Relaxed surfaces of C (Fd-3m)

Miller indices refer to the conventional cell with roughly a = 3.6 Å. A slab's termination, or an adsorbate's site, needn't be the most stable one. Unless it was free, the lattice is the bulk crystal's, which may come from another functional.

A (211) slab (C60), relaxed in r2SCAN:
60
Lattice="5.035 0 0 2.5175 6.1666 0 0 0 23.1944" pbc="T T F"
C 1.888 0.672 6.51
C 3.203 5.974 6.521
C 5.609 5.974 6.521
C 3.654 4.698 6.684
C 5.158 4.698 6.684
C 4.406 0.323 7.079
C 4.406 1.803 7.219
C 1.888 1.855 7.189
C 3.166 2.358 7.809
C 5.646 2.358 7.809
C 3.179 3.902 7.894
C 5.633 3.902 7.894
C 1.888 4.399 8.589
C 6.923 5.919 8.635
C 4.406 4.371 8.74
C 4.406 5.847 8.88
C 0.632 0.272 9.362
C 3.144 0.272 9.362
C 3.141 1.811 9.364
C 5.671 1.811 9.364
C 1.888 2.323 10.081
C 4.406 2.31 10.087
C 1.888 3.862 10.091
C 4.406 3.837 10.151
C 3.146 4.367 10.845
C 5.666 4.367 10.845
C 3.14 5.908 10.873
C 5.671 5.908 10.873
C 1.888 0.255 11.58
C 4.406 0.26 11.584
C 1.888 1.796 11.567
C 4.406 1.791 11.563
C 3.154 2.311 12.274
C 5.658 2.311 12.274
C 3.149 3.851 12.302
C 5.663 3.851 12.302
C 1.888 4.382 12.996
C 4.406 4.356 13.056
C 4.406 5.895 13.066
C 6.923 5.908 13.059
C 0.636 0.24 13.783
C 3.141 0.24 13.783
C 3.144 1.779 13.785
C 5.667 1.779 13.785
C 1.888 2.371 14.267
C 1.888 3.847 14.407
C 4.406 2.299 14.512
C 4.406 3.82 14.558
C 3.115 4.316 15.253
C 5.697 4.316 15.253
C 3.128 5.86 15.338
C 5.683 5.86 15.338
C 4.406 0.249 15.928
C 1.888 0.197 15.958
C 4.406 1.729 16.067
C 2.64 3.52 16.463
C 6.172 3.52 16.463
C 1.888 1.38 16.636
C 3.091 2.244 16.626
C 5.721 2.244 16.626

A (311) slab (C56), relaxed in r2SCAN:
56
Lattice="4.3604 0 0 1.4535 4.8206 0 0 0 27.2434" pbc="T T F"
C 1.512 0.996 6.67
C 2.558 4.344 6.669
C 4.778 1.779 6.884
C 5.573 4.283 6.891
C 3.855 0.793 7.466
C 4.772 3.16 7.508
C 2.495 1.192 7.794
C 3.316 3.623 7.773
C 2.536 2.526 8.569
C 1.814 0.098 8.671
C 0.353 0.537 8.929
C 1.101 2.955 8.896
C 4.724 1.859 9.698
C 5.443 4.266 9.707
C 3.269 2.298 9.946
C 3.994 4.705 9.991
C 2.542 1.206 10.773
C 3.264 3.606 10.775
C 1.09 1.64 11.046
C 1.814 4.045 11.05
C 0.363 0.543 11.85
C 1.087 2.952 11.852
C 3.27 0.984 12.117
C 3.994 3.388 12.118
C 3.268 2.295 12.925
C 3.995 4.706 12.922
C 1.088 0.324 13.192
C 1.815 2.733 13.193
C 1.088 1.638 13.996
C 1.815 4.048 13.997
C 3.995 2.076 14.265
C 4.723 4.486 14.268
C 3.27 0.984 15.071
C 3.994 3.387 15.072
C 1.816 1.42 15.338
C 2.541 3.829 15.339
C 1.089 0.326 16.14
C 1.813 2.731 16.143
C 3.999 0.766 16.415
C 4.721 3.166 16.417
C 3.994 2.074 17.243
C 4.723 4.488 17.199
C 1.821 0.106 17.482
C 2.539 2.513 17.492
C 1.802 1.416 18.293
C 2.55 3.835 18.261
C 5.449 4.273 18.519
C 4.727 1.846 18.621
C 3.948 0.749 19.416
C 4.769 3.179 19.396
C 2.492 1.212 19.681
C 3.408 3.579 19.724
C 1.691 0.089 20.298
C 2.486 2.592 20.305
C 0.345 0.028 20.521
C 1.392 3.376 20.52

A (111) slab (C16), relaxed in r2SCAN:
16
Lattice="2.5175 0 0 -1.2588 2.1802 0 0 0 27.9226" pbc="T T F"
C 1.259 1.453 6.623
C 0 0.727 6.891
C 0 0.727 8.582
C 1.259 0 9.064
C 1.259 0 10.623
C 1.259 1.453 11.133
C 1.259 1.453 12.677
C 0 0.727 13.19
C 0 0.727 14.732
C 1.259 0 15.245
C 1.259 0 16.79
C 1.259 1.453 17.3
C 1.259 1.453 18.859
C 0 0.727 19.341
C 0 0.727 21.032
C 1.259 0 21.299

A (110) slab (C48), relaxed in r2SCAN:
48
Lattice="2.5175 0 0 0 7.1206 0 0 0 28.125" pbc="T T F"
C 1.888 0.351 6.641
C 0.629 6.769 6.641
C 1.888 1.686 7.239
C 0.629 5.434 7.239
C 0.629 2.222 7.677
C 1.888 4.898 7.677
C 0.629 3.119 8.902
C 1.888 4.002 8.902
C 1.888 0.341 9.296
C 0.629 6.779 9.296
C 1.888 1.422 10.276
C 0.629 2.274 10.25
C 1.888 4.847 10.25
C 0.629 5.698 10.276
C 0.629 3.124 11.53
C 1.888 3.996 11.53
C 1.888 0.45 11.563
C 0.629 6.67 11.563
C 1.888 1.335 12.812
C 0.629 2.223 12.794
C 1.888 4.898 12.794
C 0.629 5.785 12.812
C 0.629 3.116 14.049
C 1.888 4.005 14.049
C 1.888 0.444 14.076
C 0.629 6.676 14.076
C 1.888 1.337 15.331
C 0.629 2.225 15.313
C 1.888 4.896 15.313
C 0.629 5.783 15.331
C 1.888 0.436 16.595
C 0.629 3.11 16.562
C 1.888 4.011 16.562
C 0.629 6.685 16.595
C 0.629 2.138 17.849
C 1.888 4.983 17.849
C 1.888 1.287 17.875
C 0.629 5.834 17.875
C 0.629 3.219 18.829
C 1.888 3.902 18.829
C 1.888 0.441 19.223
C 0.629 6.679 19.223
C 1.888 1.338 20.448
C 0.629 5.782 20.448
C 0.629 1.874 20.886
C 1.888 5.247 20.886
C 0.629 3.209 21.484
C 1.888 3.912 21.484

A (331) slab (C30), relaxed in r2SCAN:
30
Lattice="2.5175 0 0 1.2588 5.4868 0 0 0 24.6592" pbc="T T F"
C 0.628 0.545 6.652
C 3.146 5.378 6.846
C 0.628 1.99 6.895
C 1.887 2.597 7.193
C 3.146 4.517 8.082
C 1.887 3.663 8.245
C 0.629 0.956 9.116
C 1.888 0.168 9.161
C 1.888 3.042 9.722
C 0.629 2.179 9.941
C 3.147 5.037 10.611
C 1.888 4.179 10.779
C 0.629 1.597 11.422
C 1.888 0.725 11.611
C 1.888 3.605 12.224
C 3.147 2.748 12.435
C 1.888 0.142 13.048
C 1.888 4.756 13.237
C 0.629 2.174 13.881
C 1.888 1.316 14.048
C 1.888 4.174 14.718
C 3.147 3.311 14.937
C 1.888 0.698 15.498
C 1.888 5.397 15.544
C 0.63 2.69 16.415
C 1.889 1.837 16.577
C 3.148 3.756 17.466
C 1.889 0.975 17.813
C 1.889 4.364 17.764
C 0.631 0.321 18.007

A (100) slab (C36), relaxed in r2SCAN:
36
Lattice="2.5175 0 0 0 5.035 0 0 0 28.1512" pbc="T T F"
C 2.515 1.2 6.659
C 2.515 2.574 6.659
C 1.256 0.722 7.335
C 1.256 3.052 7.335
C 1.256 4.404 8.133
C 1.256 1.887 8.4
C 2.515 4.404 9.077
C 2.515 1.887 9.237
C 2.515 0.605 10.052
C 2.515 3.169 10.052
C 1.256 0.606 10.941
C 1.256 3.168 10.941
C 1.256 1.887 11.82
C 1.256 4.404 11.844
C 2.515 1.887 12.713
C 2.515 4.404 12.73
C 2.515 0.632 13.612
C 2.515 3.142 13.612
C 1.256 0.632 14.502
C 1.256 3.142 14.502
C 1.256 1.887 15.4
C 1.256 4.404 15.383
C 2.515 1.887 16.294
C 2.515 4.404 16.27
C 2.515 0.606 17.172
C 2.515 3.168 17.172
C 1.256 0.605 18.061
C 1.256 3.169 18.061
C 1.256 1.887 18.876
C 1.256 4.404 19.036
C 2.515 1.887 19.713
C 2.515 4.404 19.98
C 2.515 0.722 20.778
C 2.515 3.052 20.778
C 1.256 1.2 21.454
C 1.256 2.574 21.454

A (311) slab (C76), relaxed in r2SCAN with the first 24 atoms held:
76
Lattice="4.3604 0 0 1.4535 4.8206 0 0 0 32.6108" pbc="T T F"
C 1.09 0.329 13.219
C 1.817 2.739 13.219
C 1.09 1.643 14.024
C 1.817 4.054 14.024
C 3.997 2.082 14.293
C 4.724 4.492 14.293
C 3.27 0.986 15.098
C 3.997 3.396 15.098
C 1.817 1.424 15.366
C 2.544 3.835 15.366
C 1.09 0.329 16.171
C 1.817 2.739 16.171
C 3.997 0.767 16.44
C 4.724 3.177 16.44
C 3.997 2.082 17.245
C 4.724 4.492 17.245
C 1.817 0.11 17.513
C 2.544 2.52 17.513
C 1.817 1.424 18.318
C 2.544 3.835 18.318
C 4.724 1.863 18.586
C 5.451 4.273 18.586
C 3.997 0.767 19.392
C 4.724 3.177 19.392
C 1.513 1.002 6.696
C 2.56 4.349 6.696
C 4.779 1.785 6.911
C 5.574 4.288 6.918
C 3.856 0.798 7.493
C 4.773 3.165 7.535
C 2.496 1.198 7.821
C 3.318 3.629 7.8
C 2.538 2.531 8.596
C 1.816 0.104 8.698
C 1.103 2.961 8.923
C 0.354 0.542 8.956
C 4.726 1.864 9.724
C 5.445 4.271 9.734
C 3.271 2.303 9.973
C 3.996 4.71 10.017
C 2.544 1.211 10.799
C 3.266 3.611 10.801
C 1.092 1.646 11.073
C 1.816 4.051 11.076
C 0.365 0.548 11.877
C 1.089 2.957 11.879
C 3.272 0.99 12.144
C 3.996 3.393 12.145
C 3.996 4.711 12.948
C 3.27 2.301 12.952
C 2.544 1.205 19.663
C 3.27 3.616 19.659
C 1.815 0.106 20.467
C 2.545 2.523 20.466
C 0.362 0.547 20.734
C 1.091 2.959 20.732
C 4.724 1.865 21.534
C 5.449 4.271 21.538
C 3.274 2.305 21.809
C 3.996 4.705 21.811
C 2.545 1.206 22.593
C 3.27 3.613 22.638
C 1.096 1.645 22.877
C 1.815 4.052 22.886
C 0.372 0.553 23.655
C 1.077 2.955 23.688
C 3.271 0.992 23.913
C 4.003 3.385 24.015
C 3.223 2.288 24.811
C 4.044 4.719 24.79
C 1.231 0.297 25.118
C 1.768 2.751 25.076
C 0.966 1.628 25.693
C 1.761 4.131 25.7
C 3.574 0.094 25.914
C 3.981 1.567 25.915
